Relaxed structures from a DFT study of interstitial H in amorphous In-Ga-Zn oxide (In:Ga:Zn = 1:3:2)

They can include metastable forms and reference structures, such as a clean host or a free molecule. Learned potentials proposed many of the starting structures, and made any amorphous part.

A periodic cell (Ga36HIn12O96Zn24, charge -1), relaxed in r2SCAN:
169
Lattice="12.9295 0 0 0 12.9295 0 0 0 12.9295" pbc="T T T"
Ga 4.06 6.64 0.002
Ga 1.094 7.962 0.017
O 10.257 4.726 0.097
O 1.788 11.48 0.123
O 6.804 1.94 0.54
O 2.137 2.025 0.475
Ga 3.935 1.986 0.625
O 0.263 6.427 0.606
O 5.437 7.651 0.683
O 4.688 10.515 0.748
In 8.472 3.354 0.832
O 5.851 5.129 0.849
In 11.127 6.419 0.882
O 4.287 0.197 0.952
Ga 7.109 6.492 1.187
O 3.122 5.699 1.292
Ga 10.992 9.887 1.453
O 0.189 0.735 1.636
O 1.528 8.825 1.602
Ga 1.345 10.677 1.738
O 7.264 12.204 1.736
O 10.337 12.546 1.71
Zn 1.279 5.38 1.932
Ga 6.921 1.087 2.15
Ga 1.323 2.081 2.126
O 4.293 3.013 2.131
Ga 4.544 4.818 2.082
O 8.189 4.992 2.116
O 10.761 8.098 2.072
O 9.243 10.058 2.125
O 12.439 10.883 2.061
O 7.372 7.743 2.541
In 4.997 11.721 2.502
O 8.456 2.004 2.606
O 0.635 3.688 2.554
Ga 8.889 11.766 2.558
O 11.086 5.372 2.741
Ga 11.924 12.786 2.676
O 2.68 11.456 2.806
Ga 9.04 8.388 3.071
Ga 2.203 8.075 3.213
O 3.951 8.484 3.433
O 5.65 0.738 3.463
O 5.113 5.707 3.545
Zn 5.639 7.667 3.488
O 2.288 1.396 3.605
Zn 11.982 3.739 3.594
Ga 9.299 5.088 3.555
O 1.517 6.433 3.666
O 11.238 1.379 3.793
Zn 4.055 2.073 3.833
Ga 1.879 12.58 4.041
Ga 9.421 1.516 4.126
Zn 11.523 6.703 4.167
O 9.414 6.831 4.219
O 5.469 10.752 4.249
O 9.107 12.471 4.227
O 0.036 12.489 4.28
O 1.624 9.401 4.358
O 10.108 3.714 4.588
O 8.912 9.423 4.66
In 3.609 9.99 4.946
In 5.751 4.664 5.137
O 12.468 5.204 5.13
Zn 6.997 9.876 5.106
Zn 6.256 1.186 5.338
O 7.826 4.898 5.277
O 6.417 7.982 5.32
O 11.633 8.18 5.35
O 8.1 1.82 5.418
O 4.98 2.771 5.353
Ga 1.334 5.707 5.393
Ga 12.148 0.82 5.497
O 2.78 11.952 5.526
Zn 7.985 6.894 5.577
Zn 0.395 8.943 5.689
O 12.372 2.67 5.901
Ga 9.475 11.734 5.945
O 2.257 4.253 6.031
Ga 10.063 8.822 6.003
Ga 11.207 4.091 6.155
Ga 8.239 3.396 6.345
O 10.578 0.262 6.359
O 7.732 11.195 6.358
O 1.215 7.218 6.62
O 3.848 8.97 6.731
O 0.607 0.545 6.792
O 5.004 5.631 6.772
Zn 5.174 7.617 6.83
O 10.526 10.427 6.783
Ga 1.549 11.901 6.931
O 9.021 7.699 7.03
O 5.904 0.505 7.133
In 1.136 2.692 7.135
O 0.648 10.299 7.084
Zn 3.845 4.003 7.206
O 9.794 3.133 7.321
O 10.978 5.438 7.394
O 6.922 3.556 7.608
Zn 4.007 0.554 7.663
Zn 2.392 8.427 7.839
Ga 7.013 12.061 7.775
Zn 9.937 1.26 7.87
O 3.052 2.26 7.898
H 0.773 4.806 7.926
In 12.732 6.37 7.988
O 2.791 12.122 8.268
Zn 6.258 5.303 8.403
O 6.356 7.466 8.436
In 11.956 10.265 8.412
O 8.564 12.763 8.478
Ga 8.233 7.501 8.649
Zn 6.282 2.098 8.658
Zn 9.874 4.601 8.693
O 12.037 8.177 8.904
O 0.128 2.667 8.986
O 6.079 11.079 9.039
O 4.704 4.234 9.081
O 8.37 5.763 9.293
O 3.111 7.039 9.275
O 4.812 0.952 9.542
O 2.289 9.561 9.513
O 10.561 0.973 9.713
Zn 6.343 9.16 9.654
O 0.247 11.601 9.706
Ga 2.096 11.426 9.839
Ga 3.546 5.392 9.941
O 10.609 10.775 9.902
O 8.262 8.772 9.952
Ga 9.565 12.261 9.973
In 12.686 0.906 10.143
In 3.162 2.196 10.143
O 12.733 5.831 10.133
Ga 0.428 4.071 10.211
Ga 5.151 12.159 10.193
O 7.296 1.865 10.285
O 10.117 3.883 10.444
O 2.271 4.104 10.358
Ga 3.297 8.431 10.515
Zn 9.096 2.163 10.707
Ga 12.103 7.534 10.659
O 1.794 0.73 10.762
O 4.994 8.989 11.008
O 3.599 11.553 10.976
In 8.971 5.579 11.365
O 4.558 5.703 11.438
Zn 12.009 10.844 11.416
O 12.74 3.005 11.608
O 10.557 7.168 11.611
Ga 6.284 1.485 11.742
O 0.085 8.787 11.664
O 8.967 12.529 11.677
O 6 12.595 11.756
O 4.665 2.523 11.892
O 7.656 4.076 11.939
In 9.067 8.825 11.891
O 12.156 12.783 11.95
Ga 11.079 3.433 12.027
Zn 5.787 4.337 11.965
O 2.753 7.748 12.163
O 7.35 9.865 12.504
O 9.887 2.126 12.615
O 10.654 10.002 12.604
Zn 1.006 0.421 12.727
O 8.212 7.004 12.726
Zn 7.516 11.749 12.655
Zn 10.46 0.233 12.809
Ga 5.662 9.236 12.755
Ga 3.602 11.742 12.814

A periodic cell (Ga36HIn12O96Zn24, charge -1), relaxed in HSE06:
169
Lattice="12.9295 0 0 0 12.9295 0 0 0 12.9295" pbc="T T T"
Ga 4.074 6.633 0.008
Ga 1.11 7.952 0.029
O 10.273 4.742 0.095
O 1.789 11.483 0.13
O 6.81 1.932 0.532
O 2.138 2.016 0.494
Ga 3.93 1.977 0.621
O 0.275 6.428 0.626
O 5.442 7.655 0.673
O 4.694 10.521 0.738
In 8.469 3.348 0.831
O 4.287 0.188 0.941
O 5.858 5.142 0.852
In 11.149 6.421 0.877
Ga 7.121 6.493 1.175
O 3.14 5.691 1.296
Ga 10.986 9.885 1.437
O 0.175 0.744 1.64
O 1.538 8.823 1.61
Ga 1.34 10.671 1.733
O 7.274 12.199 1.728
O 10.338 12.545 1.716
Zn 1.3 5.373 1.942
O 10.739 8.098 2.036
O 12.435 10.874 2.048
Ga 6.919 1.074 2.136
Ga 1.318 2.073 2.136
O 4.308 3.01 2.112
Ga 4.558 4.811 2.08
O 8.205 4.982 2.103
O 9.254 10.064 2.135
O 7.378 7.735 2.531
In 4.982 11.716 2.494
O 8.448 1.992 2.6
O 0.644 3.682 2.56
Ga 8.891 11.767 2.557
O 11.093 5.391 2.734
Ga 11.922 12.785 2.676
O 2.67 11.455 2.799
Ga 9.038 8.389 3.061
Ga 2.208 8.074 3.223
O 5.653 0.722 3.448
O 3.953 8.476 3.447
Ga 9.314 5.096 3.536
O 5.129 5.685 3.544
Zn 5.64 7.649 3.488
O 2.294 1.382 3.598
Zn 11.993 3.781 3.595
O 1.54 6.429 3.681
O 11.219 1.362 3.806
Zn 4.067 2.058 3.804
Ga 1.875 12.572 4.039
Ga 9.405 1.498 4.118
Zn 11.514 6.711 4.177
O 9.414 6.83 4.205
O 5.449 10.751 4.234
O 9.091 12.463 4.231
O 0.034 12.495 4.27
O 1.635 9.388 4.374
O 10.114 3.741 4.585
O 8.9 9.414 4.654
In 3.61 9.979 4.95
In 5.749 4.653 5.138
O 12.463 5.212 5.127
Zn 6.991 9.89 5.099
Zn 6.258 1.194 5.337
O 4.986 2.768 5.322
O 7.809 4.904 5.283
O 6.426 7.989 5.309
O 11.624 8.212 5.323
O 8.1 1.837 5.41
Ga 1.321 5.713 5.404
Ga 12.137 0.823 5.489
O 2.765 11.931 5.52
Zn 7.995 6.901 5.569
Zn 0.389 8.955 5.699
O 12.363 2.67 5.915
Ga 10.056 8.831 5.994
Ga 9.47 11.736 5.953
O 2.216 4.251 6.057
Ga 11.205 4.094 6.154
Ga 8.235 3.409 6.341
O 10.577 0.255 6.362
O 7.727 11.207 6.362
O 1.198 7.216 6.634
O 4.976 5.63 6.74
O 3.855 8.958 6.724
O 0.611 0.551 6.765
Zn 5.196 7.615 6.811
O 10.51 10.425 6.789
Ga 1.536 11.904 6.923
O 9.031 7.699 7.026
O 5.9 0.51 7.138
In 1.124 2.674 7.14
O 0.608 10.327 7.081
Zn 3.805 4.025 7.217
O 9.785 3.147 7.315
O 11.022 5.421 7.412
O 6.923 3.571 7.607
Zn 3.998 0.556 7.674
Zn 2.426 8.375 7.841
Ga 7.01 12.07 7.779
Zn 9.944 1.269 7.864
O 3.036 2.259 7.905
H 0.828 4.836 7.997
In 12.747 6.366 8.025
O 2.772 12.118 8.263
Zn 6.222 5.315 8.369
O 6.38 7.437 8.422
In 11.945 10.259 8.417
O 8.556 12.776 8.482
Ga 8.253 7.497 8.65
Zn 6.282 2.11 8.664
Zn 9.892 4.602 8.701
O 12.047 8.178 8.923
O 0.135 2.667 8.988
O 6.071 11.089 9.035
O 4.687 4.25 9.065
O 8.434 5.79 9.32
O 3.119 7.022 9.295
O 4.796 0.955 9.546
O 2.304 9.533 9.506
O 10.569 0.98 9.706
Zn 6.356 9.162 9.655
O 0.252 11.585 9.719
Ga 2.092 11.38 9.817
O 8.267 8.777 9.943
O 10.608 10.798 9.885
Ga 3.543 5.379 9.964
Ga 9.568 12.281 9.967
In 3.143 2.187 10.14
In 12.685 0.92 10.155
Ga 0.436 4.072 10.213
O 12.732 5.831 10.161
Ga 5.135 12.16 10.188
O 7.284 1.88 10.295
O 2.276 4.09 10.373
O 10.114 3.876 10.455
Ga 3.305 8.416 10.524
Zn 9.087 2.17 10.725
Ga 12.105 7.534 10.678
O 1.774 0.762 10.773
O 4.998 8.988 11.003
O 3.58 11.56 10.967
In 8.984 5.577 11.376
O 4.56 5.689 11.449
Zn 11.989 10.866 11.408
O 12.732 3.015 11.602
O 10.559 7.174 11.625
Ga 6.274 1.476 11.741
O 0.094 8.768 11.687
O 8.968 12.545 11.668
O 5.998 12.591 11.74
O 4.663 2.513 11.894
In 9.061 8.813 11.884
O 12.146 12.8 11.944
Ga 11.078 3.442 12.029
O 7.668 4.085 11.954
Zn 5.793 4.325 11.983
O 2.765 7.741 12.171
O 7.353 9.86 12.49
O 9.889 2.143 12.629
O 10.64 9.998 12.591
Zn 7.518 11.745 12.639
Zn 1 0.424 12.731
O 8.2 7.005 12.703
Ga 5.666 9.237 12.749
Zn 10.453 0.247 12.816
Ga 3.596 11.735 12.808

A periodic cell (Ga36In12O96Zn24), relaxed in r2SCAN:
168
Lattice="12.9295 0 0 0 12.9295 0 0 0 12.9295" pbc="T T T"
Ga 1.082 7.774 0.044
O 10.401 4.882 0.055
Ga 4.092 6.639 0.1
O 1.782 11.459 0.105
O 6.837 1.913 0.511
O 2.143 2.033 0.486
Ga 3.944 1.967 0.625
O 5.516 7.628 0.707
O 0.353 6.241 0.758
O 4.699 10.491 0.752
In 8.465 3.368 0.875
O 4.277 0.173 0.957
O 6.007 5.079 0.961
Ga 7.196 6.525 1.212
In 11.283 6.217 1.272
O 3.219 5.685 1.423
Ga 11.05 9.773 1.43
O 0.204 0.709 1.621
O 1.478 8.735 1.609
Ga 1.353 10.598 1.69
O 7.283 12.163 1.723
O 10.339 12.543 1.685
O 12.451 10.835 2.035
Ga 6.921 1.046 2.118
Ga 1.353 2.027 2.145
O 4.335 2.979 2.128
O 8.413 5.04 2.116
Zn 1.412 5.249 2.09
O 9.323 9.981 2.136
Ga 4.662 4.777 2.158
O 10.843 8.021 2.172
In 4.996 11.678 2.505
Ga 8.912 11.694 2.494
O 8.428 1.998 2.615
O 7.409 7.698 2.636
Ga 11.94 12.716 2.613
O 0.662 3.601 2.69
O 2.667 11.374 2.788
O 11.188 5.164 3.066
Ga 9.082 8.347 3.129
Ga 2.179 8.017 3.228
O 5.665 0.674 3.442
O 3.933 8.4 3.454
O 2.303 1.318 3.613
Zn 5.635 7.582 3.558
O 11.21 1.41 3.73
Zn 11.943 3.366 3.656
Ga 9.265 5.029 3.721
O 5.152 5.623 3.67
Zn 4.081 1.987 3.791
O 1.515 6.38 3.785
Ga 1.863 12.502 4.011
Ga 9.381 1.418 4.107
O 5.451 10.696 4.248
O 9.135 12.407 4.167
O 0.002 12.469 4.241
O 9.485 6.811 4.306
Zn 11.509 6.588 4.44
O 1.589 9.346 4.367
O 8.947 9.405 4.703
O 9.994 3.65 4.808
In 3.599 9.927 4.949
Zn 6.985 9.852 5.122
O 7.811 4.904 5.239
Zn 6.238 1.145 5.338
O 4.939 2.681 5.337
In 5.743 4.558 5.286
O 8.089 1.731 5.41
O 6.42 7.972 5.361
Ga 12.129 0.785 5.451
Ga 1.404 5.771 5.542
O 2.761 11.896 5.503
O 12.513 5.345 5.619
Zn 7.981 6.882 5.627
O 12.419 2.678 5.726
O 11.646 8.052 5.746
Zn 0.423 8.993 5.763
Ga 9.447 11.73 5.9
Ga 10.011 8.848 6.122
Ga 8.34 3.352 6.245
O 10.547 0.28 6.298
Ga 11.203 4.001 6.287
O 2.195 4.338 6.341
O 7.709 11.216 6.334
O 0.585 0.533 6.747
O 3.81 8.93 6.742
O 1.243 7.244 6.759
O 10.49 10.48 6.796
O 5.013 5.603 6.884
Zn 5.166 7.606 6.87
Ga 1.564 11.904 6.92
In 1.192 2.573 7.032
O 5.895 0.497 7.145
O 8.987 7.687 7.104
O 0.561 10.395 7.081
O 9.79 3.051 7.395
Zn 3.832 4.038 7.39
O 10.731 5.394 7.41
O 6.938 3.521 7.471
In 12.271 6.717 7.566
Zn 4.021 0.54 7.708
Ga 6.995 12.048 7.775
Zn 9.905 1.195 7.872
O 3.067 2.24 7.911
Zn 2.443 8.326 7.942
O 2.756 12.13 8.288
In 11.899 10.411 8.438
Zn 6.323 5.234 8.464
O 6.29 7.558 8.464
O 8.52 12.782 8.502
Zn 6.335 2.079 8.602
Zn 9.659 4.564 8.713
Ga 8.147 7.525 8.712
O 0.057 2.838 8.763
O 11.954 8.355 8.81
O 6.006 11.101 9.011
O 4.768 4.193 9.197
O 8.159 5.735 9.296
O 3.239 7.05 9.357
O 4.826 0.98 9.562
O 12.746 5.893 9.637
Zn 6.251 9.205 9.626
O 2.293 9.52 9.56
O 10.551 1.036 9.723
Ga 2.062 11.361 9.833
O 0.226 11.594 9.799
O 8.173 8.876 9.922
O 10.534 10.87 9.937
Ga 0.408 4.191 10.007
Ga 3.618 5.405 10.023
Ga 9.51 12.36 10.021
In 12.656 1.118 10.159
In 3.194 2.253 10.159
O 2.248 4.166 10.221
Ga 5.11 12.173 10.189
O 7.294 1.917 10.272
O 10.095 3.948 10.457
Ga 12.074 7.485 10.459
Ga 3.307 8.431 10.609
O 1.731 0.879 10.742
Zn 9.063 2.272 10.767
O 3.542 11.619 10.972
O 10.364 7.226 11.053
O 4.985 9.05 11.071
O 12.737 3.11 11.414
In 8.991 5.647 11.383
Zn 11.913 11.031 11.416
O 4.557 5.63 11.574
Ga 6.278 1.471 11.711
O 0.09 8.472 11.651
O 5.995 12.582 11.74
O 8.947 12.645 11.729
In 9.116 8.848 11.785
O 12.136 0.004 11.949
O 4.676 2.525 11.909
Ga 11.118 3.537 11.996
O 7.725 4.095 11.968
Zn 5.849 4.32 12.048
O 2.784 7.704 12.243
O 7.419 9.864 12.553
O 10.754 9.938 12.579
Zn 7.514 11.749 12.636
Zn 1.03 0.426 12.696
O 9.945 2.249 12.66
Zn 10.454 0.354 12.84
O 8.292 7.062 12.765
Ga 5.73 9.229 12.783
Ga 3.605 11.714 12.817

A periodic cell (Ga36HIn12O96Zn24, charge +1), relaxed in r2SCAN:
169
Lattice="12.9295 0 0 0 12.9295 0 0 0 12.9295" pbc="T T T"
Ga 3.964 6.61 0.031
Ga 1.009 7.905 0.036
O 1.783 11.437 0.112
O 6.827 1.903 0.478
O 2.08 2.056 0.537
Ga 3.879 1.976 0.652
O 0.297 6.349 0.713
O 5.399 7.551 0.702
In 8.474 3.343 0.848
O 4.673 10.479 0.778
O 4.256 0.181 0.941
O 6.035 4.973 0.953
In 11.232 6.178 1.244
Ga 7.147 6.469 1.186
O 3.152 5.623 1.357
Ga 10.977 9.833 1.508
O 1.502 8.782 1.601
O 0.266 0.65 1.72
Ga 1.346 10.635 1.732
O 7.236 12.188 1.746
O 10.346 12.512 1.673
O 8.5 5.085 2
O 10.697 8.037 1.985
O 12.428 10.822 2.045
Ga 6.866 1.076 2.115
Ga 4.618 4.772 2.097
Zn 1.33 5.296 2.066
Ga 1.306 2.076 2.217
O 4.315 2.97 2.157
O 9.262 10.041 2.18
In 4.977 11.702 2.518
Ga 8.879 11.768 2.533
O 8.403 1.993 2.557
O 7.374 7.696 2.555
O 0.575 3.649 2.681
Ga 11.913 12.733 2.677
O 2.665 11.435 2.796
O 11.203 5.22 3.09
Ga 9.032 8.341 3.094
Ga 2.158 8.046 3.23
O 3.91 8.444 3.439
O 5.637 0.721 3.472
Zn 5.614 7.646 3.493
O 5.136 5.675 3.571
O 11.227 1.338 3.731
O 2.279 1.406 3.71
Ga 9.27 5.01 3.661
Zn 11.914 3.433 3.812
O 1.475 6.417 3.767
Zn 4.083 2.043 3.866
Ga 1.862 12.557 4.022
Ga 9.396 1.56 4.082
O 9.123 12.484 4.181
O 9.466 6.807 4.258
O 5.449 10.72 4.253
O 0.02 12.436 4.296
O 1.571 9.388 4.354
O 9.876 3.486 4.574
Zn 11.468 6.498 4.572
O 8.911 9.384 4.682
In 3.588 9.963 4.943
Zn 6.982 9.881 5.131
In 5.798 4.638 5.153
O 7.854 4.912 5.221
O 6.419 7.977 5.303
Zn 6.277 1.166 5.357
O 5 2.759 5.41
Ga 12.135 0.786 5.464
O 8.105 1.725 5.451
Ga 1.432 5.794 5.532
O 2.788 11.946 5.501
O 12.465 2.677 5.633
Zn 7.987 6.901 5.593
O 12.563 5.319 5.729
Zn 0.405 9.017 5.745
O 11.634 8.052 5.763
Ga 9.448 11.791 5.891
O 2.39 4.351 6.113
Ga 9.992 8.865 6.092
Ga 8.538 3.365 6.167
O 7.712 11.262 6.342
O 10.607 0.251 6.363
O 3.823 8.922 6.702
O 0.613 0.59 6.796
In 1.355 2.607 6.785
Ga 11.633 3.945 6.841
O 1.235 7.258 6.757
Zn 5.191 7.609 6.824
O 10.469 10.492 6.759
O 5.164 5.577 6.858
Ga 1.583 11.947 6.908
O 0.567 10.44 7.05
O 8.97 7.708 7.082
O 5.974 0.575 7.211
O 10.004 3.009 7.327
Zn 3.97 3.965 7.259
O 10.717 5.447 7.494
In 12.258 6.786 7.618
Zn 4.075 0.53 7.721
O 7.369 3.579 7.69
Ga 7.061 12.078 7.821
Zn 9.967 1.181 7.932
O 3.099 2.23 7.854
Zn 2.474 8.29 7.89
O 0.03 3.548 8.167
O 2.822 12.095 8.256
Zn 6.385 5.229 8.441
O 6.266 7.662 8.434
In 11.889 10.477 8.362
Zn 6.429 2.106 8.58
Zn 9.396 4.551 8.554
O 8.599 12.746 8.584
Ga 8.109 7.617 8.676
O 11.925 8.441 8.829
O 6.002 11.131 8.998
O 4.832 4.136 9.137
O 8.126 5.859 9.339
O 3.302 7.009 9.282
O 2.283 9.444 9.525
O 4.802 0.982 9.597
Zn 6.208 9.251 9.618
O 10.716 0.903 9.712
O 12.784 6.075 9.747
Ga 0.404 4.32 9.82
Ga 2.145 11.276 9.765
O 0.33 11.592 9.761
Ga 3.655 5.356 9.932
O 8.164 8.97 9.891
O 10.689 10.832 9.989
In 3.19 2.268 10.122
O 2.234 4.163 10.084
Ga 9.617 12.301 10.08
Ga 5.101 12.173 10.187
In 12.704 0.826 10.251
O 7.247 1.739 10.295
O 10.025 3.98 10.319
Ga 12.036 7.644 10.495
Ga 3.326 8.365 10.554
O 1.755 0.912 10.767
Zn 8.781 2.58 10.821
O 12.675 3.038 11.024
O 3.549 11.569 10.965
O 4.966 9.007 11.084
O 10.394 7.313 11.229
In 9.037 5.659 11.34
Zn 12.198 10.803 11.394
O 4.513 5.589 11.536
Ga 6.165 1.431 11.727
O 12.876 8.781 11.735
Ga 11.12 3.484 11.785
In 8.942 8.773 11.796
O 5.969 12.534 11.763
O 4.617 2.533 11.927
O 7.736 4.054 11.898
O 9.118 12.263 11.857
Zn 5.837 4.31 12.033
O 12.199 12.737 12.056
O 2.661 7.669 12.153
O 9.937 2.222 12.534
H 10.008 10.956 12.473
O 7.344 9.821 12.628
O 10.524 10.103 12.612
O 8.125 6.99 12.651
Zn 7.451 11.722 12.692
Zn 1.057 0.396 12.805
Zn 10.511 0.384 12.846
Ga 5.654 9.173 12.823
Ga 3.605 11.693 12.812
O 10.481 4.822 12.864

A periodic cell (Ga36HIn12O96Zn24, charge +1), relaxed in HSE06:
169
Lattice="12.9295 0 0 0 12.9295 0 0 0 12.9295" pbc="T T T"
Ga 3.969 6.616 0.045
Ga 1.012 7.896 0.046
O 1.785 11.437 0.119
O 6.818 1.894 0.473
O 2.082 2.042 0.547
Ga 3.876 1.968 0.65
O 0.307 6.351 0.739
O 5.407 7.56 0.69
O 4.681 10.486 0.773
O 4.26 0.174 0.931
In 8.448 3.33 0.861
O 6.036 4.989 0.964
Ga 7.156 6.476 1.174
In 11.255 6.17 1.266
O 3.167 5.628 1.37
Ga 10.977 9.822 1.503
O 1.501 8.78 1.608
O 0.247 0.664 1.716
Ga 1.341 10.629 1.729
O 7.255 12.177 1.738
O 10.35 12.517 1.677
O 8.507 5.065 1.99
O 10.688 8.027 1.968
O 12.424 10.813 2.037
Ga 6.864 1.052 2.101
O 4.32 2.972 2.14
Ga 4.625 4.771 2.104
Zn 1.345 5.29 2.082
Ga 1.304 2.068 2.219
O 9.282 10.042 2.201
In 4.961 11.691 2.516
Ga 8.89 11.768 2.533
O 8.392 1.976 2.55
O 7.381 7.684 2.551
O 0.582 3.64 2.685
Ga 11.912 12.735 2.677
O 2.655 11.433 2.787
O 11.2 5.217 3.095
Ga 9.033 8.335 3.09
Ga 2.16 8.046 3.237
O 3.909 8.436 3.447
O 5.638 0.697 3.454
Zn 5.612 7.625 3.502
O 5.146 5.652 3.584
O 11.223 1.335 3.739
O 2.288 1.388 3.691
Ga 9.267 5.006 3.651
Zn 4.094 2.029 3.839
Zn 11.918 3.433 3.817
O 1.492 6.416 3.78
Ga 1.862 12.548 4.021
Ga 9.393 1.558 4.073
O 9.466 6.798 4.248
O 5.433 10.714 4.243
O 9.128 12.479 4.183
O 0.021 12.443 4.284
O 1.578 9.377 4.366
O 9.865 3.482 4.558
Zn 11.453 6.494 4.591
O 8.907 9.365 4.684
In 3.589 9.945 4.949
Zn 6.981 9.891 5.128
In 5.807 4.618 5.159
O 7.852 4.909 5.215
O 6.424 7.982 5.297
Zn 6.284 1.169 5.353
O 8.113 1.727 5.445
O 5.016 2.749 5.375
Ga 12.139 0.791 5.458
Ga 1.421 5.796 5.539
O 2.779 11.92 5.492
O 12.466 2.679 5.643
Zn 7.993 6.906 5.584
O 12.558 5.317 5.728
O 11.629 8.055 5.773
Zn 0.399 9.026 5.752
Ga 9.454 11.794 5.893
O 2.371 4.354 6.128
Ga 9.987 8.866 6.097
Ga 8.547 3.367 6.154
O 7.719 11.273 6.345
O 10.621 0.242 6.364
O 3.816 8.9 6.694
O 0.637 0.6 6.763
In 1.352 2.612 6.794
O 5.171 5.568 6.842
O 1.222 7.25 6.767
Zn 5.205 7.606 6.813
O 10.462 10.49 6.763
Ga 11.643 3.949 6.851
Ga 1.583 11.95 6.901
O 0.545 10.463 7.045
O 8.969 7.707 7.084
O 5.979 0.58 7.22
O 10.009 3.021 7.316
Zn 3.943 4.004 7.283
O 10.741 5.449 7.513
In 12.259 6.794 7.628
Zn 4.073 0.545 7.736
O 7.382 3.585 7.679
Ga 7.066 12.083 7.825
Zn 9.985 1.187 7.922
O 3.093 2.243 7.861
Zn 2.485 8.265 7.899
O 0.041 3.554 8.167
O 2.816 12.098 8.251
Zn 6.385 5.228 8.437
O 6.27 7.665 8.427
In 11.887 10.47 8.362
Zn 6.461 2.1 8.567
Zn 9.402 4.56 8.558
O 8.594 12.764 8.594
Ga 8.107 7.616 8.678
O 11.953 8.444 8.833
O 5.997 11.143 8.995
O 4.819 4.169 9.136
O 8.126 5.864 9.343
O 3.291 7.003 9.309
O 2.295 9.441 9.527
O 4.785 0.981 9.609
Zn 6.203 9.255 9.608
O 10.746 0.884 9.687
Ga 0.406 4.321 9.824
O 12.784 6.074 9.753
Ga 2.146 11.267 9.755
O 0.335 11.587 9.765
O 8.154 8.973 9.883
Ga 3.646 5.356 9.961
O 10.693 10.838 9.976
In 3.178 2.265 10.119
O 2.233 4.157 10.096
Ga 9.63 12.309 10.072
Ga 5.091 12.173 10.186
In 12.705 0.82 10.261
O 7.227 1.775 10.304
O 10.002 3.98 10.328
Ga 12.03 7.638 10.496
Ga 3.323 8.365 10.566
O 1.74 0.935 10.761
Zn 8.754 2.604 10.868
O 12.656 3.048 11.016
O 3.54 11.575 10.964
O 4.962 9.012 11.081
O 10.36 7.331 11.163
In 9.041 5.667 11.343
Zn 12.188 10.808 11.384
O 4.504 5.586 11.557
Ga 6.145 1.426 11.721
O 12.864 8.754 11.75
O 5.975 12.533 11.747
Ga 11.113 3.506 11.784
In 8.931 8.771 11.777
O 9.127 12.277 11.843
O 4.609 2.529 11.929
O 7.738 4.075 11.929
Zn 5.829 4.306 12.055
O 12.193 12.742 12.052
O 2.665 7.674 12.168
H 10.006 10.949 12.474
O 9.939 2.253 12.559
O 8.133 6.996 12.644
O 7.347 9.82 12.613
O 10.508 10.097 12.612
Zn 7.459 11.721 12.677
Zn 1.048 0.391 12.813
Zn 10.504 0.396 12.848
O 10.523 4.881 12.828
Ga 5.657 9.179 12.814
Ga 3.601 11.688 12.811
